Relaxed structures from a DFT study of C on O's site next to Ge on Si's site in SiO2 (P3221)

They can include metastable forms, forms that only their symmetry keeps from distorting, and reference structures, such as a clean host or a free molecule. Many lattices were held, and may come from another functional. Learned potentials proposed many of the starting structures, and made any amorphous part.

A supercell with the defect (1 C, 1 Ge, 47 O and 23 Si atoms, net moment 2 μB), relaxed in r2SCAN:
72
Lattice="0 -8.5203 -5.416 0 8.5203 -5.416 9.8384 0 -5.416" pbc="T T T"
O 8.122 0.636 -13.829
O 6.275 -1.134 -13.26
O 8.82 3.06 -13.156
Si 9.705 -4.293 -12.643
Si 7.223 0.011 -12.636
Si 9.745 4.251 -12.594
O 8.766 -3.113 -12.079
O 6.299 1.14 -11.955
O 8.782 5.371 -11.957
O 8.173 -0.629 -11.493
O 5.705 3.655 -11.492
O 3.165 -0.566 -11.401
Si 3.716 -1.978 -10.855
Si 8.675 -2.035 -10.88
Si 6.241 2.287 -10.823
Si 8.7 6.515 -10.823
O 5.197 -1.789 -10.246
O 2.775 2.522 -10.176
O 7.705 2.524 -10.183
O 7.798 -5.838 -10.136
O 7.647 -2.625 -9.782
O 2.766 -2.534 -9.673
O 7.669 6.053 -9.67
O 0.343 1.762 -9.604
O 5.244 1.811 -9.642
O 5.267 -6.675 -9.374
Si 6.199 -2.381 -9.124
Si 8.723 1.974 -9.054
Si 8.717 -6.493 -8.978
Si 1.318 -2.283 -9.01
Si 3.777 2.027 -9.009
Si 6.212 6.289 -9.024
O 5.62 -3.731 -8.455
O 8.231 0.534 -8.501
O 0.812 -3.685 -8.391
O 3.27 0.626 -8.389
O 5.664 4.9 -8.409
O 6.375 -1.301 -7.939
O 3.684 -5.376 -7.751
O 1.407 -1.16 -7.848
O 8.787 3.048 -7.844
O 3.846 3.123 -7.815
Si 7.293 -0.121 -7.353
Si 4.723 -4.261 -7.212
Si 2.324 0.014 -7.229
Si 4.706 4.357 -7.221
C 6.194 1.138 -6.687
O 3.714 5.52 -6.698
O 1.315 -7.353 -6.558
O 3.853 -3.064 -6.576
O 1.395 1.175 -6.604
O 8.215 -0.644 -6.128
O 0.775 -4.857 -6.015
O 3.254 -0.57 -6.044
O 0.894 3.69 -6.029
O 5.593 3.943 -5.93
Si 1.304 -6.243 -5.381
Si 3.764 -1.958 -5.405
Si 1.371 2.276 -5.419
Ge 6.186 2.412 -5.333
O 0.271 -1.788 -4.768
O 5.22 -1.704 -4.767
O 2.834 2.472 -4.77
O 0.305 6.763 -4.739
O 2.751 -2.463 -4.252
O 0.352 1.778 -4.271
Si 1.288 -2.257 -3.603
Si 3.734 2.021 -3.502
O 0.791 -3.654 -2.967
O 3.194 0.619 -2.924
O 1.329 -1.142 -2.428
Si 2.246 0.011 -1.768

A supercell with the defect (1 C, 1 Ge, 47 O and 23 Si atoms, net moment 2 μB), relaxed in HSE06:
72
Lattice="0 -8.5203 -5.416 0 8.5203 -5.416 9.8384 0 -5.416" pbc="T T T"
O 8.127 0.644 -13.824
O 6.284 -1.124 -13.266
O 8.84 3.061 -13.158
Si 9.708 -4.294 -12.642
Si 7.233 0.011 -12.638
Si 9.757 4.249 -12.591
O 8.769 -3.125 -12.068
O 6.315 1.134 -11.948
O 8.792 5.354 -11.94
O 8.182 -0.64 -11.506
O 5.71 3.643 -11.502
O 3.167 -0.58 -11.411
Si 3.707 -1.988 -10.856
Si 8.67 -2.041 -10.881
Si 6.239 2.282 -10.823
Si 8.694 6.507 -10.823
O 5.179 -1.794 -10.237
O 2.763 2.524 -10.165
O 7.691 2.528 -10.17
O 7.783 -5.831 -10.113
O 7.631 -2.618 -9.792
O 2.747 -2.535 -9.683
O 5.23 1.806 -9.658
O 7.652 6.054 -9.681
O 0.329 1.759 -9.62
O 5.254 -6.673 -9.39
Si 6.192 -2.371 -9.124
Si 8.719 1.978 -9.055
Si 8.717 -6.488 -8.976
Si 1.309 -2.278 -9.009
Si 3.775 2.029 -9.011
Si 6.206 6.296 -9.022
O 8.234 0.542 -8.498
O 0.809 -3.674 -8.382
O 5.626 -3.718 -8.446
O 3.27 0.634 -8.385
O 5.666 4.913 -8.398
O 6.372 -1.284 -7.952
O 1.413 -1.154 -7.855
O 3.694 -5.367 -7.758
O 3.86 3.124 -7.823
O 8.795 3.051 -7.849
Si 7.3 -0.121 -7.358
Si 4.732 -4.26 -7.212
Si 2.33 0.013 -7.231
Si 4.712 4.354 -7.22
C 6.222 1.138 -6.669
O 3.716 5.506 -6.689
O 1.328 -7.358 -6.553
O 3.866 -3.072 -6.565
O 1.405 1.165 -6.596
O 8.219 -0.663 -6.145
O 3.26 -0.581 -6.056
O 0.779 -4.867 -6.024
O 0.91 3.681 -6.039
O 5.596 3.928 -5.937
Si 1.302 -6.248 -5.383
Si 3.76 -1.962 -5.405
Si 1.369 2.27 -5.42
Ge 6.188 2.415 -5.324
O 0.256 -1.791 -4.759
O 5.204 -1.7 -4.751
O 2.821 2.469 -4.756
O 0.287 6.766 -4.724
O 2.736 -2.463 -4.266
O 0.336 1.78 -4.286
Si 1.283 -2.251 -3.606
Si 3.733 2.026 -3.5
O 0.793 -3.64 -2.957
O 3.205 0.628 -2.913
O 1.339 -1.13 -2.443
Si 2.255 0.011 -1.77

A supercell with the defect (1 C, 1 Ge, 47 O and 23 Si atoms, net moment 2 μB), relaxed in PBEsol:
72
Lattice="0 -8.5203 -5.416 0 8.5203 -5.416 9.8384 0 -5.416" pbc="T T T"
O 8.115 0.616 -13.853
O 6.256 -1.146 -13.242
O 8.804 3.044 -13.137
Si 9.696 -4.294 -12.641
Si 7.215 0.012 -12.639
Si 9.734 4.25 -12.594
O 8.746 -3.104 -12.093
O 6.285 1.155 -11.972
O 8.762 5.385 -11.976
O 8.175 -0.608 -11.482
O 5.703 3.678 -11.472
O 3.161 -0.547 -11.386
Si 3.718 -1.972 -10.856
Si 8.677 -2.028 -10.88
Si 6.248 2.296 -10.821
Si 8.701 6.525 -10.825
O 5.211 -1.772 -10.259
O 2.795 2.532 -10.184
O 7.726 2.539 -10.197
O 7.81 -5.819 -10.147
O 7.663 -2.626 -9.761
O 2.782 -2.546 -9.66
O 7.69 6.045 -9.65
O 0.356 1.754 -9.595
O 5.266 1.8 -9.623
O 5.287 -6.689 -9.367
Si 6.197 -2.383 -9.122
Si 8.727 1.965 -9.053
Si 8.716 -6.498 -8.982
Si 1.319 -2.289 -9.013
Si 3.785 2.017 -9.003
Si 6.216 6.28 -9.023
O 5.617 -3.75 -8.47
O 8.225 0.511 -8.524
O 0.802 -3.704 -8.411
O 3.272 0.6 -8.404
O 5.666 4.877 -8.421
O 6.346 -1.308 -7.915
O 1.391 -1.173 -7.831
O 8.773 3.029 -7.821
O 3.838 3.104 -7.789
O 3.673 -5.394 -7.737
Si 7.278 -0.115 -7.354
Si 4.716 -4.262 -7.212
Si 2.317 0.013 -7.227
Si 4.703 4.355 -7.216
C 6.195 1.169 -6.703
O 3.701 5.532 -6.714
O 1.304 -7.335 -6.578
O 3.833 -3.054 -6.596
O 1.38 1.189 -6.623
O 8.206 -0.62 -6.114
O 0.779 -4.832 -6
O 3.248 -0.551 -6.023
O 0.889 3.711 -6.011
O 5.59 3.969 -5.905
Si 1.31 -6.234 -5.381
Si 3.766 -1.955 -5.404
Si 1.374 2.282 -5.419
Ge 6.188 2.425 -5.332
O 0.29 -1.779 -4.786
O 5.239 -1.701 -4.784
O 2.854 2.482 -4.786
O 0.323 6.779 -4.758
O 0.371 1.765 -4.254
O 2.77 -2.478 -4.234
Si 1.291 -2.265 -3.603
Si 3.741 2.011 -3.507
O 0.785 -3.676 -2.984
O 3.195 0.594 -2.945
O 1.311 -1.154 -2.413
Si 2.24 0.011 -1.771

A supercell with the defect (1 C, 1 Ge, 47 O and 23 Si atoms, net moment 2 μB), relaxed in RPBE:
72
Lattice="0 -8.5203 -5.416 0 8.5203 -5.416 9.8384 0 -5.416" pbc="T T T"
O 8.113 0.6 -13.864
O 6.242 -1.156 -13.233
O 8.784 3.039 -13.131
Si 9.684 -4.293 -12.64
Si 7.206 0.012 -12.639
Si 9.723 4.253 -12.599
O 8.731 -3.095 -12.099
O 6.266 1.16 -11.981
O 8.746 5.4 -11.994
O 8.176 -0.589 -11.472
O 5.702 3.694 -11.458
O 3.166 -0.53 -11.375
Si 8.685 -2.016 -10.878
Si 3.727 -1.962 -10.849
Si 6.247 2.299 -10.819
Si 8.706 6.533 -10.825
O 5.229 -1.754 -10.257
O 7.833 -5.821 -10.165
O 2.807 2.54 -10.199
O 7.737 2.544 -10.208
O 7.686 -2.619 -9.739
O 2.799 -2.549 -9.644
O 0.374 1.742 -9.58
O 5.276 1.79 -9.61
O 7.707 6.034 -9.64
O 5.295 -6.713 -9.365
Si 6.207 -2.381 -9.113
Si 8.721 -6.506 -8.982
Si 1.322 -2.295 -9.011
Si 3.783 2.013 -9.004
Si 8.727 1.962 -9.05
Si 6.22 6.276 -9.028
O 5.627 -3.762 -8.475
O 8.225 0.497 -8.53
O 0.798 -3.719 -8.42
O 3.265 0.588 -8.411
O 5.66 4.863 -8.442
O 6.336 -1.318 -7.888
O 1.371 -1.181 -7.817
O 8.748 3.027 -7.81
O 3.816 3.103 -7.783
O 3.668 -5.401 -7.734
Si 7.275 -0.114 -7.347
Si 4.713 -4.261 -7.213
Si 2.305 0.013 -7.224
Si 4.696 4.358 -7.223
C 6.177 1.166 -6.716
O 3.696 5.542 -6.715
O 1.288 -7.333 -6.587
O 3.819 -3.045 -6.611
O 1.358 1.194 -6.627
O 8.209 -0.594 -6.093
O 0.775 -4.821 -5.992
O 3.245 -0.535 -6.011
O 0.881 3.726 -6.003
O 5.6 3.982 -5.914
Si 1.311 -6.232 -5.382
Si 3.772 -1.949 -5.407
Si 1.372 2.29 -5.417
Ge 6.193 2.424 -5.339
O 0.313 -1.766 -4.803
O 5.258 -1.689 -4.803
O 2.864 2.491 -4.798
O 0.341 6.784 -4.771
O 2.789 -2.488 -4.223
O 0.383 1.764 -4.235
Si 1.298 -2.271 -3.606
Si 3.744 2.002 -3.51
O 0.781 -3.692 -3.001
O 3.192 0.577 -2.957
O 1.3 -1.167 -2.401
Si 2.234 0.008 -1.769
